Relaxed surfaces of Ba9Hf6Sc2O23F2 (I4/mmm)

Miller indices refer to the conventional cell with roughly a = 4.2 Å, c = 72.2 Å. A slab's termination, or an adsorbate's site, needn't be the most stable one. Unless it was free, the lattice is the bulk crystal's, which may come from another functional.

A (001) slab (9 Ba, 2 F, 6 Hf, 23 O and 2 Sc atoms), relaxed in r2SCAN:
42
Lattice="4.1723 0 0 0 4.1723 0 0 0 49.7126" pbc="T T F"
F 0 0 7.972
Ba 2.086 2.086 8.455
O 2.086 0 10.073
O 0 2.086 10.073
Sc 0 0 10.305
O 0 0 12.321
Ba 2.086 2.086 12.306
Hf 0 0 14.402
O 2.086 0 14.399
O 0 2.086 14.399
O 0 0 16.496
Ba 2.086 2.086 16.495
Hf 0 0 18.585
O 2.086 0 18.585
O 0 2.086 18.585
O 0 0 20.676
Ba 2.086 2.086 20.676
Hf 0 0 22.766
O 2.086 0 22.766
O 0 2.086 22.766
O 0 0 24.856
Ba 2.086 2.086 24.856
Hf 0 0 26.947
O 2.086 0 26.947
O 0 2.086 26.947
O 0 0 29.037
Ba 2.086 2.086 29.037
Hf 0 0 31.128
O 2.086 0 31.128
O 0 2.086 31.128
O 0 0 33.217
Ba 2.086 2.086 33.217
Hf 0 0 35.311
O 2.086 0 35.313
O 0 2.086 35.313
O 0 0 37.391
Ba 2.086 2.086 37.407
Sc 0 0 39.408
O 2.086 0 39.64
O 0 2.086 39.64
Ba 2.086 2.086 41.258
F 0 0 41.74

A (101) slab (27 Ba, 6 F, 18 Hf, 69 O and 6 Sc atoms), relaxed in r2SCAN with the first 45 atoms held:
126
Lattice="4.1723 0 0 -2.0861 36.1772 0 0 0 28.1704" pbc="T T F"
F 2.086 18.768 11.94
O 0 20.941 12.065
Sc 2.086 21.184 12.079
O 2.086 23.185 12.195
O 0 25.259 12.315
Hf 2.086 25.263 12.315
O 2.086 27.351 12.436
O 0 29.437 12.556
Hf 2.086 29.437 12.556
O 2.086 31.523 12.677
O 0 33.61 12.797
Hf 2.086 33.61 12.797
O 2.086 35.696 12.918
Hf 0 1.605 13.038
O 2.086 1.605 13.038
O 0 3.691 13.159
Hf 0 5.778 13.279
O 2.086 5.778 13.279
O 0 7.864 13.4
Hf 0 9.951 13.52
O 2.086 9.956 13.52
O 0 12.03 13.64
Sc 0 14.031 13.756
O 2.086 14.274 13.77
F 0 16.447 13.895
Ba 0 19.19 14.054
O 2.086 20.821 14.148
Ba 0 23.038 14.276
O 2.086 25.139 14.397
Ba 0 27.229 14.518
O 2.086 29.316 14.639
Ba 0 31.403 14.759
O 2.086 33.489 14.88
Ba 0 35.576 15
O 0 1.485 15.121
Ba 2.086 3.571 15.241
O 0 5.658 15.362
Ba 2.086 7.745 15.482
O 0 9.835 15.603
Ba 2.086 11.936 15.724
O 0 14.154 15.852
Ba 2.086 15.784 15.947
F 2.086 18.527 16.105
O 0 20.7 16.231
Sc 2.086 20.944 16.245
O 0 21.062 7.881
Sc 2.086 21.551 8.003
O 2.086 23.461 8.206
O 0 25.505 8.193
Hf 2.086 25.571 8.274
O 2.086 27.607 8.328
O 0 29.677 8.436
Hf 2.086 29.709 8.492
O 2.086 31.764 8.56
O 0 33.838 8.676
Hf 2.086 33.862 8.73
O 2.086 35.923 8.801
O 2.086 1.822 8.918
Hf 0 1.844 8.971
O 0 3.904 9.043
Hf 0 6.002 9.214
O 2.086 5.978 9.16
O 0 8.058 9.287
O 2.086 10.137 9.404
Hf 0 10.149 9.472
O 0 12.195 9.587
O 2.086 14.477 9.619
Sc 0 14.175 9.675
Ba 0 19.359 9.929
O 2.086 21.002 9.923
F 0 16.757 10.11
Ba 0 23.317 10.064
O 2.086 25.431 10.224
Ba 0 27.52 10.282
O 2.086 29.566 10.449
Ba 0 31.674 10.501
O 2.086 33.727 10.689
Ba 0 35.834 10.735
O 0 1.714 10.932
Ba 2.086 3.819 10.973
O 0 5.876 11.176
Ba 2.086 7.983 11.223
O 0 10.012 11.427
Ba 2.086 12.199 11.472
O 0 14.283 11.668
Ba 2.086 16.028 11.695
O 2.086 22.964 16.312
O 0 25.043 16.491
Hf 2.086 25.023 16.525
O 2.086 27.119 16.614
O 0 29.205 16.748
Hf 2.086 29.189 16.778
O 2.086 31.284 16.869
O 0 33.37 16.991
Hf 2.086 33.36 17.017
O 2.086 35.452 17.112
O 2.086 1.36 17.233
Hf 0 1.353 17.256
O 0 3.443 17.355
Hf 0 5.521 17.492
O 2.086 5.526 17.475
O 0 7.608 17.592
Hf 0 9.686 17.715
O 2.086 9.686 17.707
O 0 11.769 17.826
Sc 0 13.784 17.917
O 2.086 13.943 17.954
F 0 16.11 18.051
Ba 0 19.015 18.341
O 2.086 20.822 18.303
Ba 0 22.791 18.264
O 2.086 24.935 18.549
Ba 0 26.965 18.563
O 2.086 29.091 18.805
Ba 0 31.149 18.807
O 2.086 33.259 19.047
Ba 0 35.325 19.048
O 0 1.249 19.287
Ba 2.086 3.317 19.288
O 0 5.423 19.527
Ba 2.086 7.478 19.525
Ba 2.086 11.611 19.701
F 2.086 17.901 19.654
O 0 9.6 19.758
O 0 13.86 20.026
Ba 2.086 15.398 20.051

A (100) slab (45 Ba, 10 F, 30 Hf, 115 O and 10 Sc atoms), relaxed in r2SCAN:
210
Lattice="4.1723 0 0 0 72.234 0 0 0 24.1445" pbc="T T F"
O 0 0 7.939
O 0 4.142 7.94
O 2.086 14.771 7.896
Ba 0 19.863 7.943
O 2.086 21.431 7.89
O 2.086 25.714 7.911
O 2.086 29.877 7.899
O 2.086 34.039 7.899
O 2.086 38.195 7.899
O 2.086 42.357 7.899
O 2.086 46.52 7.911
O 2.086 50.803 7.89
Ba 0 52.371 7.943
O 2.086 57.463 7.896
O 0 68.092 7.94
Hf 0 2.071 8.005
O 2.086 2.071 7.967
Hf 0 6.212 8.008
O 2.086 6.214 7.967
O 0 8.283 7.951
Hf 0 10.345 8.032
O 2.086 10.369 7.966
O 0 12.415 8.041
Sc 0 14.361 8.005
Ba 0 27.8 8.015
Ba 0 31.96 8.011
Ba 0 36.117 8.01
Ba 0 40.274 8.011
Ba 0 44.434 8.015
Sc 0 57.873 8.005
O 0 59.819 8.041
Hf 0 61.889 8.032
O 2.086 61.865 7.966
O 0 63.951 7.951
Hf 0 66.022 8.008
O 2.086 66.02 7.967
Hf 0 70.163 8.005
O 2.086 70.163 7.967
Ba 0 23.665 8.082
Ba 0 48.569 8.082
F 0 17.419 8.523
F 0 54.815 8.523
Ba 2.086 0 9.904
Ba 2.086 4.142 9.906
Ba 2.086 8.288 9.92
Ba 2.086 12.506 9.944
Ba 2.086 16.427 9.936
Hf 2.086 29.881 9.94
Hf 2.086 34.039 9.94
Hf 2.086 38.195 9.94
Hf 2.086 42.352 9.94
Ba 2.086 55.807 9.936
Ba 2.086 59.728 9.944
Ba 2.086 63.946 9.92
Ba 2.086 68.092 9.906
O 0 2.07 9.976
O 0 6.208 9.978
O 0 10.329 9.992
O 0 14.649 9.967
F 2.086 19.351 10.044
O 0 21.464 9.971
Sc 2.086 21.62 9.985
O 2.086 23.645 9.962
O 0 25.726 9.97
Hf 2.086 25.722 9.955
O 2.086 27.803 9.968
O 0 29.882 9.962
O 2.086 31.96 9.96
O 0 34.038 9.962
O 2.086 36.117 9.963
O 0 38.196 9.962
O 2.086 40.274 9.96
O 0 42.352 9.962
O 2.086 44.431 9.968
O 0 46.508 9.97
Hf 2.086 46.512 9.955
O 2.086 48.589 9.962
Sc 2.086 50.614 9.985
O 0 50.77 9.971
F 2.086 52.883 10.044
O 0 57.584 9.967
O 0 61.904 9.992
O 0 66.026 9.978
O 0 70.163 9.976
O 0 0 12.072
Hf 0 2.072 12.072
O 2.086 2.072 12.072
O 0 4.143 12.072
Hf 0 6.218 12.072
O 2.086 6.218 12.072
O 0 8.289 12.072
Hf 0 10.376 12.072
O 2.086 10.388 12.072
O 0 12.451 12.072
Sc 0 14.462 12.072
O 2.086 14.74 12.072
F 0 16.981 12.072
Ba 0 19.704 12.072
O 2.086 21.446 12.072
Ba 0 23.595 12.072
O 2.086 25.72 12.072
Ba 0 27.806 12.072
O 2.086 29.884 12.072
Ba 0 31.96 12.072
O 2.086 34.037 12.072
Ba 0 36.117 12.072
O 2.086 38.197 12.072
Ba 0 40.274 12.072
O 2.086 42.35 12.072
Ba 0 44.428 12.072
O 2.086 46.514 12.072
Ba 0 48.639 12.072
O 2.086 50.788 12.072
Ba 0 52.53 12.072
F 0 55.253 12.072
O 2.086 57.494 12.072
Sc 0 57.772 12.072
O 0 59.783 12.072
O 2.086 61.846 12.072
Hf 0 61.858 12.072
O 0 63.945 12.072
Hf 0 66.016 12.072
O 2.086 66.016 12.072
O 0 68.091 12.072
Hf 0 70.162 12.072
O 2.086 70.162 12.072
F 2.086 19.351 14.1
F 2.086 52.883 14.1
Ba 2.086 0 14.24
O 0 2.07 14.169
Ba 2.086 4.142 14.239
O 0 6.208 14.167
Ba 2.086 8.288 14.225
O 0 10.329 14.153
Ba 2.086 12.506 14.201
O 0 14.649 14.178
Ba 2.086 16.427 14.209
O 0 21.464 14.174
Sc 2.086 21.62 14.16
O 2.086 23.645 14.183
O 0 25.726 14.174
Hf 2.086 25.722 14.189
O 2.086 27.803 14.177
O 0 29.882 14.183
Hf 2.086 29.881 14.204
O 2.086 31.96 14.184
O 0 34.038 14.183
Hf 2.086 34.039 14.204
O 2.086 36.117 14.181
O 0 38.196 14.183
Hf 2.086 38.195 14.204
O 2.086 40.274 14.184
O 0 42.352 14.183
Hf 2.086 42.352 14.204
O 2.086 44.431 14.177
O 0 46.508 14.174
Hf 2.086 46.512 14.189
O 2.086 48.589 14.183
Sc 2.086 50.614 14.16
O 0 50.77 14.174
Ba 2.086 55.807 14.209
O 0 57.584 14.178
Ba 2.086 59.728 14.201
O 0 61.904 14.153
Ba 2.086 63.946 14.225
O 0 66.026 14.167
Ba 2.086 68.092 14.239
O 0 70.163 14.169
F 0 17.419 15.622
F 0 54.815 15.622
Hf 0 2.071 16.14
Hf 0 6.212 16.136
Hf 0 10.345 16.112
O 0 12.415 16.104
Sc 0 14.361 16.14
Ba 0 23.665 16.062
Ba 0 27.8 16.13
Ba 0 31.96 16.134
Ba 0 36.117 16.134
Ba 0 40.274 16.134
Ba 0 44.434 16.13
Ba 0 48.569 16.062
Sc 0 57.873 16.14
O 0 59.819 16.104
Hf 0 61.889 16.112
Hf 0 66.022 16.136
Hf 0 70.163 16.14
O 0 0 16.206
O 2.086 2.071 16.178
O 0 4.142 16.205
O 2.086 6.214 16.178
O 0 8.283 16.193
O 2.086 10.369 16.179
O 2.086 14.771 16.248
Ba 0 19.863 16.202
O 2.086 25.714 16.234
O 2.086 29.877 16.245
O 2.086 34.039 16.246
O 2.086 38.195 16.246
O 2.086 42.357 16.245
O 2.086 46.52 16.234
Ba 0 52.371 16.202
O 2.086 57.463 16.248
O 2.086 61.865 16.179
O 0 63.951 16.193
O 2.086 66.02 16.178
O 0 68.092 16.205
O 2.086 70.163 16.178
O 2.086 21.431 16.255
O 2.086 50.803 16.255

A (102) slab (45 Ba, 10 F, 30 Hf, 115 O and 10 Sc atoms), relaxed in r2SCAN with the first 98 atoms held:
210
Lattice="4.1723 0 0 0 72.7144 0 0 0 29.0575" pbc="T T F"
O 0 7.346 12.131
Ba 0 43.705 12.132
O 2.086 26.856 12.285
Ba 2.086 63.212 12.285
Hf 0 9.423 12.371
O 2.086 9.428 12.372
O 2.086 45.785 12.372
O 0 28.932 12.525
Hf 2.086 28.932 12.525
O 0 65.289 12.525
O 0 11.492 12.61
Ba 0 47.875 12.613
Sc 0 13.482 12.84
O 2.086 31.008 12.765
Ba 2.086 67.365 12.765
O 2.086 13.724 12.868
O 2.086 50.082 12.868
O 0 33.084 13.005
Hf 2.086 33.084 13.005
O 0 69.441 13.005
F 0 15.887 13.118
Ba 0 51.704 13.056
O 2.086 35.16 13.244
Ba 2.086 71.517 13.244
Ba 0 18.616 13.433
F 0 54.434 13.371
O 0 0.879 13.484
O 0 37.236 13.484
Hf 2.086 37.236 13.484
O 2.086 20.239 13.621
O 2.086 56.596 13.621
Sc 0 56.838 13.649
Ba 2.086 2.955 13.724
O 2.086 39.312 13.724
Ba 0 22.445 13.876
O 0 58.828 13.879
O 0 5.031 13.964
O 0 41.389 13.964
Hf 2.086 41.388 13.964
O 2.086 24.536 14.117
Hf 0 60.897 14.118
O 2.086 60.893 14.117
Ba 2.086 7.108 14.204
O 2.086 43.464 14.204
O 0 9.188 14.444
Ba 0 26.615 14.357
O 0 45.545 14.444
Hf 2.086 45.541 14.444
O 0 62.974 14.358
O 2.086 28.692 14.597
Hf 0 65.05 14.597
O 2.086 65.05 14.597
Ba 2.086 11.278 14.686
O 2.086 47.61 14.683
Ba 0 30.769 14.837
O 0 67.126 14.837
O 0 13.485 14.94
Sc 2.086 49.6 14.913
O 0 49.842 14.94
Ba 2.086 15.107 15.128
O 2.086 32.845 15.077
Hf 0 69.202 15.077
O 2.086 69.202 15.077
F 2.086 52.004 15.19
Ba 0 34.921 15.317
O 0 71.278 15.317
F 2.086 17.837 15.443
Ba 2.086 54.734 15.506
Hf 0 0.64 15.557
O 2.086 0.64 15.557
O 2.086 36.997 15.557
O 0 19.999 15.693
Sc 2.086 20.241 15.721
O 0 56.357 15.693
O 0 2.716 15.796
Ba 0 39.073 15.796
Ba 2.086 58.563 15.948
Hf 0 4.792 16.036
O 2.086 4.792 16.036
O 2.086 22.232 15.951
O 2.086 41.149 16.036
O 0 24.296 16.189
Hf 2.086 24.3 16.19
O 0 60.653 16.189
O 0 6.867 16.276
Ba 0 43.226 16.276
O 2.086 26.378 16.43
Ba 2.086 62.733 16.43
Hf 0 8.945 16.516
O 2.086 8.949 16.516
O 2.086 45.306 16.516
O 0 28.453 16.67
Hf 2.086 28.453 16.67
O 0 64.81 16.67
O 0 11.013 16.755
Ba 0 47.396 16.758
O 2.086 30.529 16.909
Ba 2.086 66.887 16.909
O 0 62.028 8.01
Ba 2.086 63.503 8.173
O 0 65.922 8.413
Ba 2.086 67.655 8.707
O 0 70.061 8.879
Ba 2.086 71.834 9.185
O 0 1.482 9.355
Ba 0 19.231 9.351
O 2.086 56.92 9.413
O 2.086 20.85 9.478
F 0 16.794 9.556
Sc 0 57.414 9.606
Ba 2.086 3.293 9.67
O 0 5.612 9.833
Ba 0 22.955 9.905
O 0 59.298 9.923
Hf 0 61.355 9.868
O 2.086 25.002 9.975
O 2.086 61.487 10.071
Ba 2.086 7.472 10.183
Ba 0 27.174 10.34
O 0 63.481 10.298
O 0 9.749 10.351
Hf 0 65.485 10.402
O 2.086 29.111 10.49
O 2.086 65.618 10.456
Ba 2.086 11.588 10.676
O 0 67.64 10.696
O 0 13.823 10.8
Ba 2.086 15.406 10.804
Ba 0 31.298 10.846
Hf 0 69.651 10.871
O 2.086 69.749 10.925
O 2.086 33.263 10.974
O 0 71.787 11.166
Hf 0 1.094 11.35
F 2.086 18.507 11.304
Ba 0 35.442 11.326
O 2.086 1.173 11.399
Ba 2.086 55.192 11.42
O 2.086 37.419 11.454
O 0 56.779 11.495
O 0 3.215 11.646
O 0 20.609 11.558
Sc 2.086 20.73 11.564
F 2.086 52.688 11.658
Hf 0 5.247 11.827
O 2.086 22.738 11.832
Ba 0 39.579 11.81
Ba 2.086 59.185 11.785
O 2.086 5.308 11.883
O 2.086 41.585 11.917
O 0 24.794 12.037
Hf 2.086 24.807 11.966
O 0 61.156 12.093
Sc 0 12.976 16.957
O 2.086 13.254 17.036
O 0 32.606 17.026
Hf 2.086 32.634 17.032
O 2.086 49.61 17.094
Ba 0 51.328 17.141
F 0 53.863 17.143
F 0 15.436 17.219
O 0 68.973 17.174
O 2.086 34.675 17.301
O 0 36.741 17.528
Hf 2.086 36.776 17.506
Ba 2.086 70.987 17.471
Ba 0 18.011 17.648
O 0 0.409 17.663
O 2.086 56.134 17.734
Sc 0 56.431 17.681
O 2.086 20.078 17.782
O 2.086 38.818 17.765
Ba 2.086 2.398 17.942
Ba 0 21.629 17.86
O 0 58.407 17.887
O 0 40.877 18.015
Hf 2.086 40.914 17.983
O 0 4.553 18.141
Hf 0 60.445 18.129
O 2.086 42.954 18.24
O 2.086 60.455 18.22
Ba 2.086 6.52 18.408
O 0 62.528 18.426
O 0 45.013 18.508
Hf 2.086 45.031 18.452
O 0 8.681 18.599
Hf 0 64.573 18.612
O 2.086 47.072 18.683
O 2.086 64.604 18.677
Ba 2.086 10.677 18.894
F 2.086 17.174 18.907
O 0 66.669 18.913
Sc 2.086 48.997 18.971
O 0 49.455 19.125
Hf 0 68.692 19.114
O 0 13.044 19.16
O 2.086 68.749 19.178
Ba 2.086 14.57 19.254
O 0 70.812 19.414
Hf 0 0.116 19.603
O 2.086 0.182 19.668
O 0 2.241 19.902
Hf 0 4.245 20.079
O 2.086 4.329 20.145
O 0 6.378 20.372
Hf 0 8.364 20.535
O 2.086 8.476 20.616
O 0 10.498 20.75
Sc 0 12.365 21.06
O 2.086 12.873 21.227

A (103) slab (27 Ba, 6 F, 18 Hf, 69 O and 6 Sc atoms), relaxed in r2SCAN with the first 62 atoms held:
126
Lattice="4.1723 0 0 -2.0861 36.6552 0 0 0 30.3859" pbc="T T F"
O 0 12.782 12.208
Ba 0 25.924 12.368
O 0 1.981 12.454
Ba 2.086 14.391 12.487
O 2.086 27.984 12.725
Hf 0 4.04 12.811
O 2.086 4.041 12.811
F 2.086 17.098 12.956
Ba 0 30.044 13.082
O 0 6.099 13.168
O 0 19.243 13.328
Sc 2.086 19.483 13.37
O 2.086 32.103 13.439
Hf 0 8.16 13.525
O 2.086 8.164 13.525
O 2.086 21.458 13.712
Ba 0 34.162 13.796
O 0 10.211 13.88
O 0 23.505 14.067
Hf 2.086 23.509 14.067
Sc 0 12.186 14.222
O 2.086 36.221 14.153
O 2.086 12.426 14.264
O 2.086 25.57 14.424
Ba 2.086 1.625 14.51
F 0 14.57 14.636
O 0 27.628 14.781
Hf 2.086 27.628 14.781
O 0 3.684 14.866
Ba 0 17.278 15.105
O 2.086 29.688 15.138
Ba 2.086 5.745 15.223
O 2.086 18.887 15.384
O 0 31.747 15.495
Hf 2.086 31.747 15.495
O 0 7.808 15.581
Ba 0 21.076 15.763
Ba 2.086 9.881 15.94
O 2.086 33.806 15.851
O 2.086 23.149 16.122
O 0 35.865 16.208
Hf 2.086 35.865 16.208
O 0 12.069 16.319
Ba 0 25.212 16.479
O 0 1.269 16.565
Ba 2.086 13.679 16.598
O 2.086 27.272 16.836
Hf 0 3.328 16.922
O 2.086 3.328 16.922
F 2.086 16.386 17.067
Ba 0 29.331 17.193
O 0 5.387 17.279
O 0 18.531 17.439
Sc 2.086 18.771 17.481
Hf 0 7.447 17.636
O 2.086 7.451 17.636
O 2.086 31.39 17.55
O 2.086 20.745 17.823
Ba 0 33.45 17.907
O 0 9.499 17.991
O 0 22.793 18.178
Hf 2.086 22.797 18.178
O 2.086 25.005 8.018
Ba 0 26.482 8.248
O 2.086 28.836 8.652
Ba 0 30.596 9.054
O 0 19.85 9.159
O 2.086 32.932 9.349
Sc 2.086 20.323 9.367
O 2.086 22.174 9.794
Hf 2.086 24.258 9.809
Ba 0 34.759 9.768
O 0 0.351 10.053
O 0 24.336 10.07
O 2.086 26.304 10.43
Ba 2.086 2.28 10.521
Hf 2.086 28.31 10.604
O 0 28.431 10.687
O 0 4.448 10.811
Ba 0 17.986 11.01
O 2.086 30.431 11.041
Ba 2.086 6.401 11.231
F 0 15.513 11.194
O 2.086 19.559 11.232
Hf 2.086 32.446 11.31
O 0 32.518 11.386
O 0 8.538 11.527
Ba 0 21.985 11.587
O 2.086 34.538 11.747
Ba 2.086 10.566 11.963
Hf 2.086 36.569 12.017
O 2.086 23.87 12.094
O 0 36.613 12.098
Sc 0 11.457 18.293
O 2.086 35.489 18.296
O 2.086 11.697 18.411
O 2.086 24.76 18.594
Ba 2.086 0.852 18.686
F 0 13.841 18.738
O 0 26.857 18.814
Hf 2.086 26.957 18.767
O 0 2.951 19.006
Ba 0 16.445 19.248
O 2.086 28.944 19.19
Ba 2.086 4.941 19.386
O 0 31.01 19.532
Hf 2.086 31.049 19.475
O 2.086 18.505 19.55
Ba 0 20.055 19.617
O 0 7.042 19.7
O 2.086 33.073 19.907
Ba 2.086 9.07 20.093
Hf 2.086 35.121 20.216
O 0 35.138 20.285
O 0 11.362 20.519
F 2.086 15.51 20.464
O 0 0.536 20.627
Ba 2.086 12.908 20.683
Hf 0 2.56 20.926
O 2.086 2.601 20.996
O 0 4.641 21.336
Hf 0 6.641 21.615
O 2.086 6.717 21.703
O 0 8.733 21.954
Sc 0 10.592 22.369
O 2.086 11.082 22.57

A (101) slab (27 Ba, 6 F, 18 Hf, 69 O and 6 Sc atoms), relaxed in r2SCAN with the first 46 atoms held:
126
Lattice="4.1723 0 0 -2.0861 36.1772 0 0 0 28.1679" pbc="T T F"
Ba 0 19.431 11.843
O 2.086 21.061 11.937
Ba 0 23.279 12.065
O 2.086 25.379 12.187
Ba 0 27.47 12.307
O 2.086 29.557 12.428
Ba 0 31.644 12.548
O 2.086 33.73 12.669
Ba 0 35.816 12.789
O 0 1.725 12.91
Ba 2.086 3.812 13.031
O 0 5.898 13.151
Ba 2.086 7.986 13.272
O 0 10.076 13.392
Ba 2.086 12.177 13.514
O 0 14.394 13.642
Ba 2.086 16.025 13.736
F 2.086 18.768 13.894
O 0 20.941 14.02
Sc 2.086 21.184 14.034
O 2.086 23.185 14.149
O 0 25.259 14.269
Hf 2.086 25.263 14.27
O 2.086 27.351 14.39
O 0 29.437 14.511
Hf 2.086 29.437 14.511
O 2.086 31.523 14.631
O 0 33.61 14.752
Hf 2.086 33.61 14.752
O 2.086 35.696 14.872
Hf 0 1.605 14.993
O 2.086 1.605 14.993
O 0 3.691 15.113
Hf 0 5.778 15.234
O 2.086 5.778 15.234
O 0 7.864 15.354
Hf 0 9.951 15.475
O 2.086 9.956 15.475
O 0 12.03 15.595
Sc 0 14.031 15.71
O 2.086 14.274 15.724
F 0 16.447 15.85
Ba 0 19.19 16.008
O 2.086 20.821 16.103
Ba 0 23.038 16.231
O 2.086 25.139 16.352
O 2.086 25.478 8.041
Ba 0 23.741 8.162
Ba 0 27.861 8.267
O 2.086 29.697 8.263
Ba 0 31.992 8.506
O 2.086 33.905 8.503
O 0 1.927 8.744
Ba 0 36.124 8.747
Ba 2.086 4.079 8.988
O 0 6.128 8.987
Ba 2.086 8.205 9.231
O 0 10.338 9.237
Ba 2.086 12.301 9.519
O 0 14.706 9.452
Ba 2.086 16.188 9.633
O 0 21.337 9.611
O 2.086 23.359 9.897
F 2.086 19.081 9.954
Sc 2.086 21.314 9.997
O 0 25.47 10.094
Hf 2.086 25.536 10.109
O 2.086 27.571 10.181
O 0 29.65 10.304
Hf 2.086 29.71 10.323
O 2.086 31.756 10.419
O 0 33.836 10.545
Hf 2.086 33.875 10.556
O 2.086 35.934 10.661
O 2.086 1.839 10.786
Hf 0 1.86 10.794
O 0 3.931 10.9
Hf 0 6.021 11.037
O 2.086 6.016 11.026
O 0 8.105 11.139
Hf 0 10.181 11.294
O 2.086 10.19 11.273
O 0 12.279 11.368
O 2.086 14.483 11.494
Sc 0 14.28 11.552
F 0 16.69 11.619
Ba 0 27.219 16.631
O 2.086 29.358 16.595
Ba 0 31.403 16.844
O 2.086 33.502 16.841
O 0 1.478 17.083
Ba 0 35.577 17.083
Ba 2.086 3.575 17.324
O 0 5.632 17.321
O 0 9.766 17.548
Ba 2.086 7.757 17.56
F 2.086 18.388 17.748
Ba 2.086 12.002 17.807
O 0 14.013 17.78
Ba 2.086 15.825 18
O 0 20.662 18.078
O 2.086 23.063 18.185
Sc 2.086 21.021 18.307
Hf 2.086 25.021 18.328
O 0 25.13 18.37
O 2.086 27.189 18.46
Hf 2.086 29.216 18.568
O 0 29.257 18.615
O 2.086 31.324 18.734
Hf 2.086 33.386 18.813
O 0 33.395 18.854
O 2.086 35.465 18.977
Hf 0 1.379 19.054
O 2.086 1.358 19.095
O 0 3.434 19.216
O 2.086 5.501 19.335
Hf 0 5.551 19.293
O 0 7.581 19.451
Hf 0 9.722 19.517
O 2.086 9.652 19.576
O 0 11.731 19.635
F 0 16.092 19.699
Sc 0 13.773 19.771
O 2.086 13.943 19.84
Ba 0 18.981 20.088
O 2.086 20.191 20.092
